Orthorhombic La2ZrScGe2 from first principles

La2ZrScGe2 was built from LaZrGe (I4/mmm; itself a constructed crystal) by replacing 50% of the Zr by Hf in an ordered pattern, then replacing Hf by Sc.

How was it computed?
Structure relaxed by r2SCAN in a DFT program. Relaxed separately: PBEsol and the machine-learned potential PET-OMat-S.

Computing times, on virtual CPUs of a shared AMD EPYC server
Method | k-points | One run
r2SCAN | 8×8×8 | 93 s on 1 CPU
PBEsol | 8×8×8 | 91 s on 1 CPU
PET-OMat-S | n/a | under 1 s on 1 CPU
One run is the wall time to compute the 6-atom cell from scratch, at fixed geometry with those k-points, plus any analysis of its bands, orbitals and charges, which differs between methods.

The density of states is a broadened average over interpolated bands, and can be 20% or more from the value at the Fermi level itself.

Where are the atoms?
The crystal is orthorhombic (Immm). Its primitive cell in extended XYZ format, in Å:
6
Lattice="4.3625 0 0 0 4.3464 0 2.1813 -2.1732 8.1512" pbc="T T T"
Ge 4.363 0 6.221
Ge 2.181 2.173 1.931
Sc 0 2.173 0
Zr 2.181 0 0
La 4.363 0 2.883
La 2.181 2.173 5.268

What does the calculation predict?
Formation energy (eV/atom): r2SCAN gives −0.747, PBEsol gives −0.687, PET-OMat-S gives −0.661
Volume per atom (Å³): r2SCAN gives 25.76, PBEsol gives 24.59, PET-OMat-S gives 25.81
Bulk modulus (GPa): PBEsol gives 67, PET-OMat-S gives 59
Density of states at E_F (states/eV per atom): r2SCAN gives 1.26, PBEsol gives 1.36
Shear modulus (GPa): PBEsol gives 20, PET-OMat-S gives 22
Debye temperature from elasticity (K): PBEsol gives 206, PET-OMat-S gives 218
Highest phonon at Γ (cm⁻¹): r2SCAN gives 234, PBEsol gives 239, PET-OMat-S gives 220

It has no band gap in r2SCAN, and the states at the Fermi level are mainly La d and Zr d.

What is known of its stability?
At 0 K, r2SCAN finds no imaginary vibration at the zone centre.